Relaxed surfaces of LiCo3Ni4H2 (P-3m1)

Miller indices refer to the conventional cell with roughly a = 2.5 Å, c = 16.4 Å. A slab's termination, or an adsorbate's site, needn't be the most stable one. Unless it was free, the lattice is the bulk crystal's, which may come from another functional.

A (0001) slab (6 Co, 4 H, 2 Li and 8 Ni atoms, net moment 15.4 μB), relaxed in r2SCAN:
20
Lattice="2.5021 0 0 0 4.3338 0 0 0 30.5871" pbc="T T F"
Li 0 0.036 7.132
H 0 1.461 8.393
H 1.251 3.608 8.354
Ni 1.251 0.724 9.213
Ni 0 2.891 9.241
Co 0 1.446 11.279
Co 1.251 3.614 11.272
Ni 1.251 0.723 13.274
Ni 0 2.89 13.272
Co 1.251 2.168 15.293
Co 0 4.333 15.294
Ni 0 1.444 17.313
Ni 1.251 3.611 17.315
Co 1.251 0.721 19.308
Co 0 2.887 19.315
Ni 1.251 3.609 21.346
Ni 0 1.442 21.374
H 1.251 0.706 22.195
H 0 2.893 22.233
Li 1.251 2.131 23.455

A (0001) slab (3 Co, 2 H, 1 Li and 4 Ni atoms, net moment 7.8 μB), relaxed in r2SCAN with the first 4 atoms held:
10
Lattice="2.5021 0 0 -1.2511 2.1669 0 0 0 29.2579" pbc="T T F"
Co 0 1.445 11.278
Ni 1.251 0.722 13.276
Co 0 0 15.294
Ni 0 1.445 17.311
Li 0 0 7.105
H 0 1.445 8.318
Ni 1.251 0.722 9.234
Co 1.251 0.722 19.309
Ni 0 1.445 21.341
H 1.251 0.722 22.172
